Relaxed structures: R3m GeTe(11-20) on I4/mmm Rb2HgO2(001)

4 cells of GeTe(11-20) on 6 of Rb2HgO2(001), with [2-201] along [1-10]; the film is strained by +1.5% and −4.7% in the plane and −0.4% along its normal. The learned potential PET-MAD placed the film on the substrate, for up to three pairs of terminations. DFT then relaxed up to 6 Å on each side of the interface, with the rest of the substrate held and the rest of the film rigid, and the same atoms of each slab alone.

The interface (44 Ge, 18 Hg, 36 O, 36 Rb and 44 Te atoms), relaxed in r2SCAN+rVV10:
178
Lattice="4.0872 4.0872 0 -12.2615 12.2615 0 0 0 57.6" pbc="T T F"
Rb -2.037 2.052 7.127
Rb 2.05 2.052 7.127
Rb -6.124 6.139 7.127
Rb -2.037 6.139 7.127
Rb -10.211 10.226 7.127
Rb -6.124 10.226 7.127
O 0.009 0.011 7.628
O -4.079 4.098 7.628
O 0.009 4.098 7.628
O -8.166 8.186 7.628
O -4.079 8.185 7.628
O -8.166 12.273 7.628
Hg 0.004 0.006 9.597
Hg -4.083 4.093 9.597
Hg 0.004 4.093 9.597
Hg -8.171 8.18 9.597
Hg -4.083 8.18 9.597
Hg -8.171 12.268 9.597
O 0 0 11.566
O -4.087 4.087 11.566
O 0 4.087 11.566
O -8.174 8.174 11.566
O -4.087 8.174 11.566
O -8.174 12.261 11.566
Rb -2.044 2.044 11.969
Rb 2.044 2.044 11.969
Rb -6.131 6.131 11.969
Rb -2.044 6.131 11.969
Rb -10.218 10.218 11.969
Rb -6.131 10.218 11.969
Rb 0 0 14.327
Rb -4.087 4.087 14.327
Rb 0 4.087 14.327
Rb -8.174 8.174 14.327
Rb -4.087 8.174 14.327
Rb -8.174 12.261 14.327
O -2.044 2.044 14.73
O 2.044 2.044 14.73
O -6.131 6.131 14.73
O -2.044 6.131 14.73
O -10.218 10.218 14.73
O -6.131 10.218 14.73
Hg -2.044 2.044 16.714
Hg 2.044 2.044 16.714
Hg -6.131 6.131 16.714
Hg -2.044 6.131 16.714
Hg -10.218 10.218 16.714
Hg -6.131 10.218 16.714
O -2.044 2.044 18.698
O 2.044 2.044 18.698
O -6.131 6.131 18.698
O -2.044 6.131 18.698
O -10.218 10.218 18.698
O -6.131 10.218 18.698
Rb 0 0 19.1
Rb -4.087 4.087 19.1
Rb 0 4.087 19.1
Rb -8.174 8.174 19.1
Rb -4.087 8.174 19.1
Rb -8.174 12.261 19.1
Rb -2.044 2.044 21.459
Rb 2.044 2.044 21.459
Rb -6.131 6.131 21.459
Rb -2.044 6.131 21.459
Rb -10.218 10.218 21.459
Rb -6.131 10.218 21.459
O -8.175 8.179 21.847
O -4.085 4.09 21.87
O -0.002 4.09 21.85
O -4.085 8.173 21.855
O -12.258 12.261 21.851
O -8.176 12.261 21.872
Hg -4.079 4.092 23.84
Hg -0.017 4.091 23.819
Hg -4.08 8.154 23.823
Hg -8.192 12.242 23.842
Hg -4.103 12.264 23.815
Hg -8.169 16.331 23.819
O -4.079 4.089 25.798
O -0.02 4.089 25.776
O -4.078 8.146 25.781
O -8.205 12.227 25.8
O -4.115 12.249 25.772
O -8.179 16.315 25.777
Rb 2.018 2.034 26.241
Rb -6.135 10.184 26.227
Rb 2.048 6.111 26.284
Rb -2.058 10.214 26.294
Rb -2.027 6.142 26.389
Rb -6.172 14.262 26.431
Te 0.441 5.486 29.616
Te -2.612 8.532 29.611
Te -5.665 11.645 29.623
Te -8.713 14.699 29.625
Ge -1.442 3.627 29.891
Ge -4.509 6.692 29.891
Ge -7.571 9.781 29.903
Ge -10.616 12.826 29.902
Ge 1.983 4.137 31.508
Ge -1.079 7.197 31.506
Ge -4.149 10.272 31.507
Ge -7.209 13.335 31.52
Te -0.01 1.919 31.692
Te -3.086 4.98 31.693
Te -6.147 8.056 31.692
Te -9.205 11.125 31.713
Te 0.492 5.527 33.767
Te -2.573 8.593 33.768
Te -5.631 11.657 33.766
Te -8.704 14.729 33.771
Ge -1.575 3.749 33.908
Ge -4.641 6.817 33.904
Ge -7.7 9.879 33.912
Ge -10.77 12.949 33.907
Te -0.039 1.973 35.864
Ge 1.896 4.282 35.856
Te -3.104 5.038 35.864
Ge -1.169 7.347 35.856
Te -6.17 8.103 35.864
Ge -4.234 10.412 35.856
Te -9.235 11.169 35.864
Ge -7.3 13.478 35.856
Ge -1.68 3.771 37.936
Te 0.472 5.549 37.944
Ge -4.745 6.836 37.936
Te -2.594 8.614 37.944
Ge -7.811 9.902 37.936
Te -5.659 11.68 37.944
Ge -10.876 12.967 37.936
Te -8.724 14.745 37.944
Te -0.039 1.973 40.024
Ge 1.896 4.282 40.016
Te -3.104 5.038 40.024
Ge -1.169 7.347 40.016
Te -6.17 8.103 40.024
Ge -4.234 10.412 40.016
Te -9.235 11.169 40.024
Ge -7.3 13.478 40.016
Ge -1.68 3.771 42.096
Te 0.472 5.549 42.104
Ge -4.745 6.836 42.096
Te -2.594 8.614 42.104
Ge -7.811 9.902 42.096
Te -5.659 11.68 42.104
Ge -10.876 12.967 42.096
Te -8.724 14.745 42.104
Te -0.039 1.973 44.184
Ge 1.896 4.282 44.176
Te -3.104 5.038 44.184
Ge -1.169 7.347 44.176
Te -6.17 8.103 44.184
Ge -4.234 10.412 44.176
Te -9.235 11.169 44.184
Ge -7.3 13.478 44.176
Ge -1.569 3.747 46.114
Ge -4.634 6.812 46.114
Ge -7.7 9.878 46.114
Ge -10.765 12.943 46.114
Te 0.499 5.528 46.255
Te -2.567 8.593 46.255
Te -5.632 11.659 46.255
Te -8.698 14.724 46.255
Te -0.014 1.921 48.298
Te -3.079 4.987 48.298
Te -6.145 8.052 48.298
Te -9.21 11.117 48.298
Ge 1.979 4.113 48.6
Ge -1.086 7.178 48.6
Ge -4.152 10.244 48.6
Ge -7.217 13.309 48.6
Ge -1.451 3.615 50.089
Ge -4.517 6.681 50.089
Ge -7.582 9.746 50.089
Ge -10.648 12.812 50.089
Te 0.46 5.49 50.491
Te -2.605 8.556 50.491
Te -5.67 11.621 50.491
Te -8.736 14.687 50.491

The strained slab of R3m GeTe(11-20) alone (44 Ge and 44 Te atoms), relaxed in r2SCAN+rVV10:
88
Lattice="4.0872 4.0872 0 -12.2615 12.2615 0 0 0 34.56" pbc="T T F"
Te 0.461 5.492 6.822
Te -2.604 8.557 6.822
Te -5.67 11.623 6.822
Te -8.734 14.688 6.823
Ge -1.399 3.618 7.176
Ge -4.465 6.684 7.176
Ge -7.531 9.75 7.176
Ge -10.595 12.815 7.176
Ge 1.999 4.125 8.706
Ge -1.067 7.191 8.706
Ge -4.133 10.257 8.706
Ge -7.197 13.321 8.707
Te 0.008 1.91 8.97
Te -3.058 4.976 8.97
Te -6.123 8.041 8.969
Te -9.188 11.107 8.971
Te 0.513 5.533 11.025
Te -2.553 8.598 11.024
Te -5.618 11.663 11.024
Te -8.683 14.729 11.025
Ge -1.552 3.764 11.174
Ge -4.618 6.83 11.174
Ge -7.683 9.895 11.174
Ge -10.748 12.961 11.175
Te -0.025 1.977 13.121
Ge 1.911 4.286 13.114
Te -3.09 5.042 13.121
Ge -1.155 7.351 13.114
Te -6.155 8.108 13.121
Ge -4.22 10.417 13.114
Te -9.221 11.173 13.121
Ge -7.285 13.482 13.114
Ge -1.665 3.775 15.194
Te 0.486 5.553 15.201
Ge -4.731 6.841 15.194
Te -2.579 8.619 15.201
Ge -7.796 9.906 15.194
Te -5.644 11.684 15.201
Ge -10.862 12.971 15.194
Te -8.71 14.749 15.201
Te -0.025 1.977 17.281
Ge 1.911 4.286 17.274
Te -3.09 5.042 17.281
Ge -1.155 7.351 17.274
Te -6.155 8.108 17.281
Ge -4.22 10.417 17.274
Te -9.221 11.173 17.281
Ge -7.285 13.482 17.274
Ge -1.665 3.775 19.354
Te 0.486 5.553 19.361
Ge -4.731 6.841 19.354
Te -2.579 8.619 19.361
Ge -7.796 9.906 19.354
Te -5.644 11.684 19.361
Ge -10.862 12.971 19.354
Te -8.71 14.749 19.361
Te -0.025 1.977 21.441
Ge 1.911 4.286 21.434
Te -3.09 5.042 21.441
Ge -1.155 7.351 21.434
Te -6.155 8.108 21.441
Ge -4.22 10.417 21.434
Te -9.221 11.173 21.441
Ge -7.285 13.482 21.434
Ge -1.554 3.751 23.371
Ge -4.62 6.817 23.371
Ge -7.685 9.882 23.371
Ge -10.751 12.947 23.371
Te 0.513 5.532 23.513
Te -2.552 8.598 23.513
Te -5.618 11.663 23.513
Te -8.683 14.728 23.513
Te 0 1.926 25.555
Te -3.065 4.991 25.555
Te -6.13 8.056 25.555
Te -9.196 11.122 25.555
Ge 1.994 4.117 25.858
Ge -1.072 7.183 25.858
Ge -4.137 10.248 25.858
Ge -7.203 13.313 25.858
Ge -1.437 3.62 27.346
Ge -4.502 6.685 27.346
Ge -7.568 9.751 27.346
Ge -10.633 12.816 27.346
Te 0.475 5.495 27.749
Te -2.591 8.56 27.749
Te -5.656 11.626 27.749
Te -8.721 14.691 27.749
